Relaxed crystal structures

AgTcCl6 (R-3), relaxed in r2SCAN+rVV10:
{"group": "R-3", "cell": {"a": 6.05, "c": 16.895}, "sites": [["Tc", "3a", 0, 0, 0], ["Ag", "3b", 0, 0, 0.5], ["Cl", "18f", 0.3271, 0.304, 0.0789]]}

AgTcCl6 (P-1), relaxed in r2SCAN+rVV10:
{"group": "P-1", "cell": {"a": 6.003, "b": 6.095, "c": 6.531, "alpha": 116.07, "beta": 89.96, "gamma": 119.76}, "sites": [["Ag", "1e", 0.5, 0.5, 0], ["Tc", "1g", 0, 0.5, 0.5], ["Cl", "2i", 0.058, 0.3264, 0.7382], ["Cl", "2i", 0.2273, 0.3221, 0.2594], ["Cl", "2i", 0.4007, 0.9493, 0.7318]]}

CsTcCl6 (C2/c), relaxed in r2SCAN+rVV10:
{"group": "C2/c", "cell": {"a": 11.727, "b": 6.092, "c": 12.174, "beta": 101.41}, "sites": [["Tc", "4c", 0.25, 0.25, 0], ["Cs", "4e", 0, 0.1037, 0.25], ["Cl", "8f", 0.2131, 0.4182, 0.161], ["Cl", "8f", 0.3482, 0.563, 0.9623], ["Cl", "8f", 0.4227, 0.1068, 0.101]]}

AgTcCl6 (C2/c), relaxed in r2SCAN+rVV10:
{"group": "C2/c", "cell": {"a": 6.137, "b": 10.398, "c": 11.306, "beta": 93.05}, "sites": [["Ag", "4a", 0, 0, 0], ["Tc", "4e", 0, 0.3312, 0.25], ["Cl", "8f", 0.1639, 0.1741, 0.1322], ["Cl", "8f", 0.1767, 0.8205, 0.1304], ["Cl", "8f", 0.6353, 0.9899, 0.1317]]}

AgTcCl6 (Pc), relaxed in r2SCAN+rVV10:
{"group": "Pc", "cell": {"a": 5.817, "b": 6.227, "c": 11.776, "beta": 116.17}, "sites": [["Ag", "2a", 0, 0.2295, 0], ["Tc", "2a", 0.1834, 0.2509, 0.6842], ["Cl", "2a", 0.1012, 0.4159, 0.8423], ["Cl", "2a", 0.2465, 0.1047, 0.5139], ["Cl", "2a", 0.435, 0.4616, 0.1899], ["Cl", "2a", 0.5292, 0.0599, 0.8281], ["Cl", "2a", 0.8106, 0.4238, 0.5298], ["Cl", "2a", 0.9185, 0.0561, 0.1699]]}

AgTcCl6 (Pc), relaxed in r2SCAN+rVV10:
{"group": "Pn", "cell": {"a": 5.685, "b": 5.971, "c": 10.823, "beta": 91.83}, "sites": [["Tc", "2a", 0, 0.2568, 0], ["Ag", "2a", 1.0028, 0.2599, 0.3456], ["Cl", "2a", 0.2413, 0.4299, 0.1485], ["Cl", "2a", 0.7712, 0.1001, 0.1577], ["Cl", "2a", 0.2172, 0.4064, 0.838], ["Cl", "2a", 0.7573, 0.0973, 0.8429], ["Cl", "2a", 0.2383, 0.9456, 0.0147], ["Cl", "2a", 0.7583, 0.5778, 1.0123]]}

AgTcCl6 (C2), relaxed in r2SCAN+rVV10:
{"group": "C2", "cell": {"a": 6.11, "b": 10.382, "c": 5.678, "beta": 94}, "sites": [["Ag", "2a", 0, 0, 0], ["Tc", "2b", 0, 0.3276, 0.5], ["Cl", "4c", 0.1686, 0.1695, 0.2723], ["Cl", "4c", 0.1753, 0.8164, 0.2534], ["Cl", "4c", 0.6351, 0.9857, 0.2659]]}

AgTcCl6 (C2), relaxed in HSE06+D3:
{"group": "C2", "cell": {"a": 6.175, "b": 10.268, "c": 5.674, "beta": 96.42}, "sites": [["Ag", "2a", 0, 0, 0], ["Tc", "2b", 0, 0.3276, 0.5], ["Cl", "4c", 0.165, 0.1669, 0.2718], ["Cl", "4c", 0.1687, 0.8157, 0.2514], ["Cl", "4c", 0.6287, 0.9831, 0.2683]]}
